Relaxed structures from a DFT study of Li on Al's site next to interstitial H in AlN (P63mc)

They can include metastable forms and reference structures, such as a clean host or a free molecule. Learned potentials proposed many of the starting structures, and made any amorphous part.

A periodic cell (Al149HLiN150, charge +1, net moment 2 μB), relaxed in HSE06:
301
Lattice="15.5237 0 0 -7.7618 13.4439 0 0 0 14.9044" pbc="T T T"
Al 0.017 1.803 0
Al 9.25 1.829 0.018
Al 12.482 1.835 0.03
Al -1.541 4.496 0.001
Al 7.749 4.49 -0.001
Al 10.864 4.49 0
Al 0.001 7.172 -0.001
Al 6.211 7.156 -0.001
Al 4.657 9.786 0.018
Al 7.768 9.854 0
Al -3.103 12.549 -0.001
Al -6.192 12.552 0.001
Al 6.277 12.582 0.03
H 2.924 12.444 1.03
N -0.003 1.791 1.897
N 3.103 1.793 1.895
N 6.21 1.791 1.897
N 9.313 1.791 1.899
N 12.421 1.791 1.906
N -1.553 4.48 1.896
N 1.552 4.481 1.895
N 4.656 4.481 1.895
N 7.761 4.481 1.895
N 10.866 4.478 1.896
N -3.106 7.169 1.895
N -0.001 7.167 1.897
N 3.104 7.172 1.897
N 6.208 7.17 1.895
N 9.313 7.17 1.894
N -4.659 9.86 1.895
N -1.553 9.859 1.897
N 1.551 9.86 1.905
N 4.654 9.86 1.899
N 7.758 9.861 1.896
N -6.211 12.549 1.896
N -3.108 12.55 1.897
N 0 12.547 1.905
N 6.208 12.551 1.906
N 3.1 12.546 2.026
Al 1.555 0.898 2.485
Al 4.655 0.897 2.484
Al 7.753 0.891 2.493
Al 10.863 0.936 2.518
Al 13.978 0.901 2.506
Al 0.002 3.588 2.485
Al 3.104 3.585 2.483
Al 6.206 3.585 2.483
Al 9.31 3.593 2.49
Al 12.42 3.597 2.493
Al -1.553 6.276 2.484
Al 1.551 6.273 2.484
Al 4.654 6.272 2.483
Al 7.762 6.274 2.484
Al 10.866 6.277 2.482
Al -3.105 8.963 2.481
Al -0.004 8.958 2.482
Al 3.095 8.959 2.493
Al 6.214 8.956 2.49
Al 9.316 8.962 2.482
Al 1.503 11.623 2.534
Al 4.689 11.629 2.518
Al 7.772 11.648 2.493
Al -4.656 11.65 2.484
Al -1.559 11.651 2.482
N 1.551 0.896 4.38
N 4.656 0.897 4.38
N 7.762 0.896 4.389
N 10.866 0.896 4.399
N 13.969 0.896 4.396
N -0.001 3.585 4.38
N 3.104 3.585 4.379
N 6.209 3.585 4.379
N 9.314 3.582 4.384
N 12.418 3.583 4.386
N -1.554 6.273 4.38
N 1.552 6.273 4.38
N 4.656 6.274 4.379
N 7.761 6.274 4.379
N 10.865 6.273 4.378
N -3.107 8.962 4.378
N -0.001 8.962 4.381
N 3.104 8.964 4.389
N 6.206 8.964 4.384
N 9.313 8.963 4.378
N 1.547 11.649 4.413
N -4.659 11.651 4.38
N -1.554 11.652 4.381
N 4.656 11.652 4.399
N 7.759 11.653 4.386
Al 0.005 1.796 4.972
Al 3.105 1.794 4.967
Al 6.205 1.795 4.968
Al 9.309 1.795 4.982
Al 12.42 1.796 4.985
Al -1.551 4.484 4.969
Al 1.553 4.482 4.967
Al 4.656 4.481 4.966
Al 7.758 4.482 4.967
Al 10.865 4.485 4.969
Al -3.106 7.171 4.966
Al -0.002 7.169 4.966
Al 3.104 7.166 4.968
Al 6.208 7.167 4.967
Al 9.314 7.17 4.966
Al -4.657 9.858 4.966
Al -1.555 9.858 4.965
Al 1.547 9.85 4.982
Al 4.656 9.854 4.982
Al 7.764 9.857 4.969
Al -6.207 12.549 4.969
Al -3.107 12.548 4.966
Al -0.011 12.548 4.982
Al 3.101 12.546 4.993
Al 6.212 12.547 4.985
N 0.002 1.794 6.866
N 3.104 1.793 6.864
N 6.206 1.794 6.863
N 9.315 1.793 6.878
N 12.416 1.793 6.88
N -1.552 4.482 6.864
N 1.552 4.481 6.864
N 4.656 4.481 6.863
N 7.76 4.482 6.862
N 10.866 4.484 6.864
N -3.105 7.171 6.863
N -0.001 7.169 6.863
N 3.104 7.168 6.863
N 6.208 7.169 6.862
N 9.314 7.17 6.863
N -4.658 9.859 6.863
N -1.554 9.858 6.862
N 1.55 9.858 6.876
N 4.657 9.86 6.878
N 7.763 9.858 6.864
N -6.209 12.549 6.864
N -3.106 12.548 6.863
N -0.003 12.547 6.876
N 3.105 12.548 6.887
N 6.208 12.546 6.88
Al 4.655 0.896 7.45
Al 7.753 0.898 7.45
Al 13.977 0.9 7.449
Al 3.104 3.585 7.45
Al 6.207 3.586 7.449
Al 9.312 3.593 7.448
Al 12.419 3.594 7.449
Al -1.553 6.276 7.449
Al 1.551 6.273 7.45
Al 4.656 6.272 7.449
Al 7.762 6.274 7.448
Al 10.867 6.277 7.45
Al -3.106 8.963 7.45
Al 3.101 8.956 7.45
Al 6.215 8.958 7.448
Al 9.317 8.962 7.45
Al 7.769 11.648 7.449
Al -4.656 11.651 7.449
Al 1.555 0.897 7.451
Al 10.864 0.897 7.466
Al 0.002 3.588 7.451
Al -0.006 8.96 7.451
Al -1.559 11.648 7.451
Al 1.547 11.649 7.459
Al 4.656 11.65 7.466
N 1.554 0.896 9.348
N 4.655 0.896 9.347
N 7.754 0.898 9.343
N 13.978 0.901 9.344
N 0 3.587 9.348
N 3.104 3.585 9.347
N 6.208 3.586 9.347
N 9.313 3.594 9.343
N 12.419 3.594 9.345
N -1.553 6.276 9.347
N 1.551 6.273 9.347
N 4.657 6.273 9.347
N 7.763 6.275 9.346
N 10.867 6.277 9.348
N -3.105 8.963 9.348
N -0.005 8.961 9.346
N 3.102 8.956 9.343
N 6.216 8.958 9.343
N 9.316 8.962 9.348
N -1.556 11.649 9.346
N 7.769 11.648 9.345
N -4.656 11.651 9.347
N 10.865 0.896 9.378
N 1.552 11.652 9.362
N 4.655 11.651 9.378
Al 0.008 1.798 9.932
Al 3.106 1.794 9.933
Al 6.203 1.795 9.933
Al 9.294 1.806 9.91
Al 12.434 1.807 9.91
Al -1.549 4.488 9.931
Al 1.554 4.483 9.933
Al 4.656 4.481 9.933
Al 7.757 4.486 9.93
Al 10.866 4.488 9.93
Al -3.104 7.173 9.933
Al -0.001 7.17 9.933
Al 3.103 7.164 9.933
Al 6.21 7.165 9.93
Al 9.315 7.171 9.932
Al 1.548 9.849 9.927
Al 4.658 9.836 9.91
Al -4.655 9.859 9.933
Al -1.554 9.859 9.936
Al 7.767 9.856 9.93
Al -6.202 12.548 9.931
Al -3.105 12.548 9.933
Al -0.012 12.55 9.927
Al 3.095 12.543 9.942
Al 6.229 12.555 9.91
N 0.004 1.795 11.832
N 3.105 1.794 11.831
N 6.205 1.795 11.831
N 9.292 1.809 11.808
N 12.438 1.809 11.811
N -1.549 4.486 11.83
N 1.553 4.482 11.831
N 4.656 4.481 11.831
N 7.757 4.485 11.829
N 10.866 4.482 11.831
N -3.104 7.171 11.832
N 0 7.169 11.831
N 3.104 7.166 11.831
N 6.209 7.165 11.829
N 9.314 7.17 11.831
N 1.552 9.844 11.817
N 4.66 9.832 11.808
N -4.656 9.859 11.832
N -1.55 9.861 11.835
N 7.762 9.859 11.831
N -6.204 12.549 11.83
N -3.106 12.549 11.831
N -0.013 12.555 11.817
N 6.233 12.557 11.81
N 3.107 12.55 11.895
Al 10.862 0.949 12.286
Al 4.7 11.622 12.286
Al 1.558 0.898 12.415
Al 4.655 0.896 12.417
Al 7.751 0.896 12.414
Al 13.982 0.903 12.408
Al 0.003 3.59 12.415
Al 3.104 3.586 12.416
Al 6.206 3.586 12.416
Al 9.306 3.599 12.409
Al 12.425 3.601 12.409
Al -1.551 6.279 12.416
Al 1.551 6.272 12.417
Al 4.656 6.271 12.416
Al 7.762 6.275 12.414
Al 10.868 6.279 12.416
Al 6.217 8.95 12.409
Al -3.103 8.964 12.419
Al -0.002 8.958 12.424
Al 3.098 8.954 12.414
Al 9.318 8.962 12.416
Al 1.496 11.619 12.422
Al 7.778 11.649 12.409
Al -4.653 11.651 12.416
Al -1.558 11.653 12.424
Li 3.133 12.565 14.045
N 10.872 1.139 14.216
N 4.869 11.535 14.216
N 1.554 0.896 14.316
N 4.653 0.897 14.315
N 7.757 0.897 14.314
N 13.977 0.9 14.314
N 0 3.587 14.316
N 3.103 3.585 14.315
N 6.207 3.585 14.316
N 9.308 3.6 14.31
N 12.423 3.598 14.311
N -1.553 6.276 14.315
N 1.55 6.271 14.315
N 4.655 6.273 14.316
N 7.763 6.275 14.313
N 10.867 6.276 14.315
N -3.103 8.964 14.316
N 0.001 8.955 14.32
N 3.102 8.959 14.314
N 6.219 8.95 14.31
N 9.316 8.963 14.315
N 1.508 11.626 14.285
N 7.774 11.65 14.311
N -4.656 11.651 14.315
N -1.559 11.657 14.32
Al 3.107 1.795 14.902
Al 6.2 1.791 14.902
Al 1.555 4.483 14.902
Al 4.653 4.48 14.902
Al -3.104 7.174 14.902
Al 3.098 7.164 14.902
Al 9.316 7.172 14.901
Al -4.653 9.859 14.902
Al -1.548 9.862 14.9
Al 1.551 9.885 14.9
Al 0.021 12.534 14.9

A periodic cell (Al149HLiN150, net moment 1 μB), relaxed in HSE06:
301
Lattice="15.5237 0 0 -7.7618 13.4439 0 0 0 14.9044" pbc="T T T"
Al 3.1 1.794 -0.001
Al 6.204 1.804 -0.001
Al -1.551 4.48 -0.001
Al 1.551 4.477 -0.001
Al 4.654 4.48 -0.001
Al 7.757 4.488 0.001
Al -0.002 7.156 0
Al 3.112 7.16 -0.001
Al 6.212 7.164 0.001
Al 1.563 9.79 0.022
Al -1.554 9.859 0
Al -6.211 12.55 -0.001
Al -3.118 12.554 0
Al -0.054 12.592 0.022
H 3.196 12.601 1.053
N -0.002 1.792 1.897
N 3.104 1.793 1.897
N 6.209 1.793 1.899
N 9.309 1.799 1.904
N 12.417 1.794 1.9
N -1.549 4.484 1.899
N 1.552 4.481 1.897
N 4.654 4.48 1.898
N 7.757 4.484 1.9
N 10.866 4.483 1.897
N -3.103 7.172 1.896
N 0.001 7.171 1.898
N 3.104 7.17 1.899
N 6.209 7.165 1.9
N 9.314 7.171 1.897
N -4.655 9.86 1.896
N -1.548 9.862 1.898
N 1.556 9.858 1.904
N 4.659 9.852 1.904
N 7.762 9.858 1.897
N -6.206 12.55 1.899
N -3.104 12.549 1.898
N 6.209 12.546 1.9
N 0 12.552 1.904
N 3.103 12.547 2.059
Al 1.55 0.897 2.482
Al 4.655 0.899 2.484
Al 7.763 0.908 2.493
Al 10.864 0.946 2.513
Al 13.968 0.895 2.479
Al -0.001 3.583 2.482
Al 3.103 3.585 2.483
Al 6.207 3.588 2.484
Al 9.311 3.592 2.481
Al 12.421 3.587 2.477
Al -1.553 6.273 2.483
Al 1.553 6.271 2.484
Al 4.658 6.271 2.484
Al 7.762 6.275 2.484
Al 10.867 6.274 2.48
Al -3.106 8.963 2.482
Al -0.004 8.957 2.49
Al 3.115 8.959 2.493
Al 6.213 8.957 2.481
Al 9.314 8.963 2.48
Al 1.518 11.632 2.52
Al 4.698 11.625 2.513
Al -4.658 11.652 2.483
Al -1.56 11.652 2.49
Al 7.764 11.653 2.477
N 1.552 0.897 4.38
N 4.656 0.897 4.381
N 7.761 0.896 4.39
N 10.865 0.903 4.402
N 13.97 0.896 4.383
N 0 3.586 4.38
N 3.104 3.585 4.381
N 6.208 3.586 4.382
N 9.313 3.587 4.382
N 12.419 3.587 4.379
N -1.552 6.276 4.381
N 1.552 6.274 4.381
N 4.657 6.273 4.382
N 7.763 6.275 4.382
N 10.867 6.276 4.379
N -3.103 8.964 4.38
N 0.002 8.964 4.385
N 3.104 8.963 4.39
N 6.21 8.961 4.382
N 9.316 8.963 4.379
N 1.549 11.65 4.401
N 4.661 11.647 4.402
N -4.655 11.652 4.381
N -1.551 11.653 4.385
N 7.763 11.652 4.379
Al 0 1.793 4.964
Al 3.103 1.793 4.967
Al 6.206 1.795 4.968
Al 9.312 1.799 4.978
Al 12.423 1.797 4.974
Al -1.552 4.482 4.965
Al 1.551 4.48 4.967
Al 4.656 4.481 4.968
Al 7.761 4.484 4.966
Al 10.867 4.484 4.964
Al -3.105 7.171 4.966
Al 0 7.168 4.968
Al 3.105 7.167 4.968
Al 6.21 7.169 4.966
Al 9.315 7.171 4.966
Al -4.657 9.859 4.966
Al -1.554 9.859 4.969
Al 1.553 9.855 4.983
Al 4.661 9.854 4.978
Al 7.764 9.859 4.964
Al -6.209 12.548 4.965
Al -3.107 12.55 4.968
Al 6.215 12.549 4.974
Al -0.003 12.551 4.983
Al 3.108 12.55 4.982
N 0.001 1.794 6.861
N 3.104 1.793 6.864
N 6.206 1.794 6.864
N 9.314 1.795 6.872
N 12.419 1.795 6.87
N -1.552 4.483 6.862
N 1.552 4.481 6.864
N 4.656 4.481 6.865
N 7.76 4.482 6.863
N 10.867 4.484 6.861
N -3.105 7.171 6.864
N 0 7.17 6.865
N 3.104 7.167 6.864
N 6.209 7.169 6.863
N 9.315 7.171 6.864
N -4.657 9.859 6.864
N -1.554 9.859 6.865
N 1.552 9.86 6.878
N 4.659 9.858 6.872
N 7.764 9.859 6.861
N -6.209 12.548 6.862
N -3.106 12.549 6.865
N 0 12.547 6.878
N 3.104 12.548 6.876
N 6.211 12.548 6.87
Al 1.551 0.897 7.45
Al 7.758 0.902 7.45
Al 13.974 0.898 7.449
Al -0.001 3.585 7.45
Al 9.314 3.591 7.45
Al 12.419 3.589 7.449
Al 7.762 6.275 7.45
Al 3.107 8.957 7.45
Al 6.214 8.961 7.45
Al 7.765 11.65 7.449
Al 4.655 0.898 7.451
Al 10.868 0.898 7.458
Al 3.104 3.585 7.451
Al 6.209 3.587 7.451
Al -1.554 6.273 7.45
Al 1.552 6.272 7.451
Al 4.658 6.273 7.451
Al 10.866 6.275 7.451
Al -3.107 8.962 7.452
Al -0.004 8.96 7.451
Al 9.314 8.963 7.451
Al -4.659 11.652 7.45
Al -1.557 11.65 7.451
Al 1.556 11.654 7.464
Al 4.659 11.652 7.458
N 1.552 0.896 9.347
N 4.655 0.897 9.348
N 7.756 0.902 9.342
N 13.974 0.898 9.341
N -0.001 3.585 9.347
N 3.104 3.585 9.348
N 6.209 3.587 9.347
N 9.314 3.592 9.343
N 12.418 3.591 9.343
N -1.554 6.274 9.348
N 1.551 6.273 9.348
N 4.658 6.273 9.347
N 7.763 6.275 9.346
N 10.866 6.275 9.349
N -3.106 8.963 9.349
N -0.005 8.959 9.346
N 3.106 8.956 9.342
N 6.215 8.96 9.343
N 9.315 8.963 9.349
N -1.558 11.649 9.346
N 7.766 11.649 9.343
N -4.658 11.651 9.348
N 10.867 0.896 9.357
N 1.557 11.654 9.372
N 4.656 11.652 9.357
Al -0.001 1.793 9.936
Al 3.102 1.793 9.935
Al 6.205 1.797 9.935
Al 9.309 1.8 9.926
Al 12.425 1.799 9.928
Al -1.553 4.481 9.935
Al 1.551 4.48 9.935
Al 4.656 4.481 9.935
Al 7.761 4.484 9.935
Al 10.866 4.482 9.937
Al -3.106 7.169 9.936
Al -0.002 7.166 9.934
Al 3.106 7.165 9.935
Al 6.211 7.169 9.935
Al 9.314 7.17 9.936
Al 1.553 9.844 9.915
Al -4.659 9.859 9.936
Al -1.555 9.858 9.934
Al 4.661 9.851 9.926
Al 7.762 9.859 9.937
Al -6.211 12.548 9.935
Al -3.11 12.549 9.934
Al -0.013 12.557 9.915
Al 6.218 12.551 9.928
Al 3.116 12.555 9.958
N 0 1.793 11.832
N 3.102 1.793 11.833
N 6.204 1.795 11.832
N 9.295 1.807 11.81
N 12.431 1.805 11.813
N -1.551 4.484 11.831
N 1.551 4.48 11.833
N 4.654 4.48 11.831
N 7.758 4.485 11.83
N 10.866 4.481 11.835
N -3.105 7.171 11.834
N -0.001 7.167 11.832
N 3.104 7.164 11.832
N 6.21 7.166 11.83
N 9.314 7.171 11.833
N 1.552 9.839 11.811
N 4.66 9.836 11.81
N -4.657 9.859 11.834
N -1.551 9.86 11.834
N 7.761 9.859 11.835
N -6.207 12.549 11.831
N -3.109 12.55 11.832
N -0.018 12.558 11.811
N 6.226 12.553 11.813
N 3.112 12.552 11.885
Al 1.529 11.638 12.305
Al 1.549 0.896 12.42
Al 4.653 0.899 12.419
Al 7.76 0.907 12.414
Al 13.968 0.895 12.42
Al 10.863 0.958 12.42
Al -0.002 3.583 12.42
Al 3.103 3.585 12.418
Al 6.208 3.589 12.418
Al 9.309 3.591 12.425
Al 12.422 3.587 12.426
Al -1.554 6.272 12.419
Al 1.552 6.27 12.419
Al 4.659 6.271 12.418
Al 7.761 6.274 12.421
Al 10.866 6.273 12.421
Al -3.107 8.962 12.42
Al -0.003 8.955 12.412
Al 3.112 8.957 12.414
Al 6.211 8.956 12.425
Al 9.313 8.963 12.421
Al 4.708 11.618 12.42
Al -4.66 11.652 12.419
Al -1.561 11.654 12.412
Al 7.764 11.654 12.426
Li 3.154 12.577 14.129
N 1.34 11.529 14.22
N 1.552 0.898 14.318
N 4.655 0.899 14.318
N 7.754 0.908 14.315
N 13.968 0.895 14.317
N 10.848 1.006 14.27
N 0.001 3.584 14.318
N 3.103 3.585 14.317
N 6.205 3.59 14.317
N 9.298 3.606 14.32
N 12.428 3.598 14.321
N -1.552 6.276 14.317
N 1.553 6.271 14.318
N 4.658 6.268 14.317
N 7.762 6.274 14.318
N 10.867 6.277 14.318
N 6.218 8.939 14.32
N -3.103 8.964 14.318
N -0.004 8.953 14.314
N 3.11 8.951 14.315
N 9.316 8.963 14.318
N 4.743 11.582 14.27
N -4.656 11.652 14.317
N -1.563 11.653 14.314
N 7.777 11.654 14.321
Al -0.01 1.787 14.901
Al 9.331 1.799 14.895
Al 12.392 1.78 14.89
Al 10.865 4.478 14.898
Al -3.106 7.169 14.902
Al 9.313 7.17 14.902
Al -4.659 9.859 14.902
Al 4.67 9.871 14.895
Al 7.758 9.861 14.898
Al 6.185 12.532 14.89

A periodic cell (Al149HLiN150, charge -1), relaxed in HSE06:
301
Lattice="15.5237 0 0 -7.7618 13.4439 0 0 0 14.9044" pbc="T T T"
Al 3.104 1.795 0
Al -1.549 4.483 0.001
Al 1.553 4.481 0
Al 4.655 4.481 0
Al 7.757 4.483 0.001
Al 0 7.166 0.001
Al 6.208 7.166 0.001
Al -6.207 12.551 0.001
Al -3.109 12.551 0.001
H 3.104 12.548 1.072
N 0.001 1.794 1.9
N 3.104 1.795 1.899
N 6.207 1.794 1.9
N 9.31 1.797 1.902
N 12.422 1.797 1.902
N -1.548 4.484 1.902
N 1.553 4.481 1.9
N 4.655 4.481 1.9
N 7.756 4.484 1.902
N 10.866 4.482 1.898
N -3.105 7.17 1.898
N 0 7.165 1.902
N 3.104 7.168 1.9
N 6.209 7.165 1.902
N 9.313 7.17 1.898
N -4.658 9.86 1.898
N -1.553 9.859 1.898
N 1.55 9.854 1.902
N 4.658 9.854 1.902
N 7.762 9.859 1.898
N -0.006 12.549 1.902
N 6.215 12.549 1.902
N -6.205 12.551 1.902
N -3.11 12.551 1.902
N 3.104 12.548 2.082
Al 1.552 0.898 2.483
Al 4.656 0.898 2.483
Al 7.763 0.896 2.479
Al 10.866 0.943 2.504
Al 13.969 0.896 2.479
Al 0.001 3.585 2.483
Al 3.104 3.585 2.484
Al 6.208 3.585 2.483
Al 9.31 3.587 2.477
Al 12.422 3.587 2.477
Al -1.553 6.274 2.484
Al 1.553 6.273 2.483
Al 4.655 6.273 2.483
Al 7.761 6.274 2.484
Al 10.866 6.273 2.48
Al -3.104 8.963 2.48
Al 0 8.959 2.477
Al 3.104 8.965 2.479
Al 6.209 8.959 2.477
Al 9.313 8.963 2.48
Al 1.511 11.628 2.504
Al 4.697 11.628 2.504
Al -4.658 11.652 2.484
Al -1.556 11.654 2.477
Al 7.765 11.654 2.477
N 1.553 0.897 4.382
N 4.655 0.897 4.382
N 7.76 0.897 4.384
N 10.866 0.905 4.398
N 13.972 0.897 4.384
N 0 3.586 4.382
N 3.104 3.585 4.383
N 6.208 3.586 4.382
N 9.313 3.588 4.381
N 12.419 3.588 4.381
N -1.554 6.275 4.383
N 1.552 6.273 4.382
N 4.657 6.273 4.382
N 7.762 6.275 4.383
N 10.866 6.275 4.38
N -3.106 8.962 4.38
N -0.002 8.961 4.381
N 3.104 8.962 4.384
N 6.21 8.961 4.381
N 9.315 8.962 4.38
N 1.545 11.647 4.398
N 4.664 11.647 4.398
N -4.658 11.651 4.382
N -1.555 11.651 4.381
N 7.764 11.651 4.381
Al 0 1.793 4.965
Al 3.104 1.793 4.968
Al 6.208 1.793 4.965
Al 9.311 1.796 4.971
Al 12.421 1.796 4.971
Al -1.553 4.482 4.965
Al 1.552 4.482 4.968
Al 4.656 4.482 4.968
Al 7.761 4.482 4.965
Al 10.866 4.482 4.963
Al -3.106 7.171 4.966
Al -0.001 7.17 4.965
Al 3.104 7.17 4.965
Al 6.209 7.17 4.965
Al 9.314 7.171 4.966
Al -4.658 9.858 4.966
Al -1.554 9.859 4.963
Al 1.55 9.855 4.971
Al 4.658 9.855 4.971
Al 7.762 9.859 4.963
Al -6.21 12.548 4.965
Al -3.106 12.548 4.965
Al -0.005 12.549 4.971
Al 3.104 12.548 4.97
Al 6.213 12.549 4.971
N 0.002 1.794 6.862
N 3.104 1.793 6.865
N 6.207 1.794 6.862
N 9.313 1.794 6.868
N 12.419 1.794 6.868
N -1.552 4.482 6.863
N 1.552 4.481 6.865
N 4.656 4.481 6.865
N 7.76 4.482 6.863
N 10.866 4.483 6.861
N -3.106 7.171 6.865
N -0.001 7.169 6.863
N 3.104 7.168 6.862
N 6.209 7.169 6.863
N 9.314 7.171 6.865
N -4.658 9.859 6.865
N -1.555 9.858 6.861
N 1.551 9.858 6.868
N 4.658 9.858 6.868
N 7.763 9.858 6.861
N -6.209 12.548 6.863
N -3.106 12.548 6.863
N -0.002 12.548 6.868
N 3.104 12.548 6.864
N 6.211 12.548 6.868
Al 7.759 0.898 7.449
Al 13.973 0.898 7.449
Al 3.104 8.961 7.449
Al 1.552 0.896 7.451
Al 4.657 0.896 7.451
Al 10.866 0.894 7.455
Al -0.001 3.585 7.451
Al 3.104 3.585 7.453
Al 6.209 3.585 7.451
Al 9.314 3.587 7.45
Al 12.418 3.587 7.45
Al -1.553 6.274 7.451
Al 1.552 6.274 7.451
Al 4.656 6.274 7.451
Al 7.761 6.274 7.451
Al 10.866 6.274 7.453
Al -3.105 8.963 7.453
Al -0.003 8.962 7.45
Al 6.211 8.962 7.45
Al 9.313 8.963 7.453
Al -4.658 11.652 7.451
Al -1.555 11.65 7.45
Al 1.554 11.653 7.455
Al 4.655 11.653 7.455
Al 7.763 11.65 7.45
N 1.552 0.896 9.348
N 4.656 0.896 9.348
N 7.757 0.899 9.339
N 13.975 0.899 9.339
N 0 3.586 9.348
N 3.104 3.585 9.349
N 6.209 3.586 9.348
N 9.314 3.59 9.343
N 12.418 3.59 9.343
N -1.553 6.274 9.348
N 1.551 6.274 9.348
N 4.657 6.274 9.348
N 7.762 6.274 9.348
N -0.004 8.961 9.343
N 3.104 8.958 9.339
N 6.213 8.961 9.344
N -1.556 11.649 9.343
N 7.765 11.649 9.343
N -4.658 11.651 9.348
N 10.866 0.894 9.351
N 10.866 6.274 9.35
N -3.106 8.963 9.35
N 9.314 8.963 9.35
N 1.554 11.653 9.351
N 4.654 11.653 9.351
Al -0.002 1.792 9.938
Al 3.104 1.792 9.937
Al 6.21 1.792 9.938
Al 9.311 1.794 9.93
Al 12.421 1.794 9.93
Al -1.554 4.481 9.938
Al 1.551 4.482 9.937
Al 4.657 4.482 9.937
Al 7.762 4.481 9.938
Al 10.866 4.48 9.94
Al -3.105 7.17 9.938
Al -0.001 7.171 9.938
Al 3.104 7.171 9.938
Al 6.209 7.171 9.938
Al 9.313 7.17 9.938
Al -4.658 9.859 9.938
Al -1.551 9.86 9.94
Al 1.552 9.856 9.93
Al 4.656 9.856 9.93
Al 7.76 9.86 9.94
Al -6.211 12.547 9.938
Al -3.105 12.547 9.938
Al -0.003 12.55 9.93
Al 6.211 12.55 9.93
Al 3.104 12.548 9.969
N 0.003 1.795 11.833
N 3.104 1.793 11.833
N 6.206 1.795 11.833
N 9.299 1.803 11.812
N 12.433 1.803 11.812
N -1.551 4.484 11.832
N 1.552 4.481 11.833
N 4.656 4.481 11.833
N 7.759 4.484 11.832
N 10.866 4.481 11.836
N -3.105 7.17 11.835
N -0.001 7.167 11.832
N 3.104 7.167 11.833
N 6.21 7.167 11.832
N 9.314 7.17 11.835
N 1.55 9.842 11.812
N 4.658 9.842 11.812
N -4.658 9.859 11.835
N -1.552 9.86 11.836
N 7.76 9.86 11.836
N -6.207 12.549 11.832
N -3.108 12.549 11.832
N -0.017 12.555 11.812
N 6.225 12.555 11.812
N 3.104 12.548 11.871
Al 1.551 0.896 12.422
Al 4.657 0.896 12.422
Al 7.765 0.895 12.422
Al 10.866 0.934 12.432
Al 13.967 0.895 12.422
Al -0.001 3.585 12.422
Al 3.104 3.585 12.42
Al 6.209 3.585 12.422
Al 9.311 3.582 12.429
Al 12.421 3.582 12.429
Al -1.552 6.273 12.423
Al 1.552 6.275 12.422
Al 4.656 6.275 12.422
Al 7.76 6.273 12.423
Al 10.866 6.272 12.424
Al -3.103 8.964 12.424
Al 0.004 8.962 12.429
Al 3.104 8.967 12.422
Al 6.205 8.962 12.429
Al 9.312 8.964 12.424
Al 1.519 11.633 12.432
Al 4.689 11.633 12.432
Al -4.658 11.653 12.423
Al -1.552 11.656 12.429
Al 7.76 11.656 12.429
Li 3.104 12.548 14.219
N 1.555 0.9 14.32
N 4.653 0.9 14.32
N 7.755 0.9 14.317
N 13.977 0.9 14.317
N 10.866 1.023 14.27
N 0.004 3.586 14.32
N 3.104 3.585 14.318
N 6.204 3.586 14.32
N 9.297 3.604 14.323
N 12.435 3.604 14.323
N -1.552 6.273 14.32
N 1.553 6.269 14.32
N 4.655 6.269 14.32
N 7.76 6.273 14.32
N 10.866 6.275 14.321
N -0.009 8.939 14.323
N 6.217 8.939 14.323
N -3.106 8.962 14.321
N 3.104 8.956 14.318
N 9.315 8.962 14.321
N 1.442 11.588 14.27
N 4.766 11.588 14.27
N -4.658 11.653 14.32
N -1.577 11.656 14.323
N 7.786 11.656 14.323
Al -0.005 1.79 14.902
Al 6.214 1.79 14.902
Al 9.335 1.783 14.889
Al 12.397 1.783 14.889
Al 10.866 4.473 14.898
Al -3.104 7.169 14.902
Al 3.104 7.176 14.902
Al 9.312 7.169 14.902
Al -4.658 9.861 14.902
Al -1.546 9.863 14.898
Al 1.55 9.882 14.888
Al 4.659 9.882 14.888
Al 7.754 9.863 14.898
Al 0.018 12.535 14.888
Al 6.19 12.535 14.888
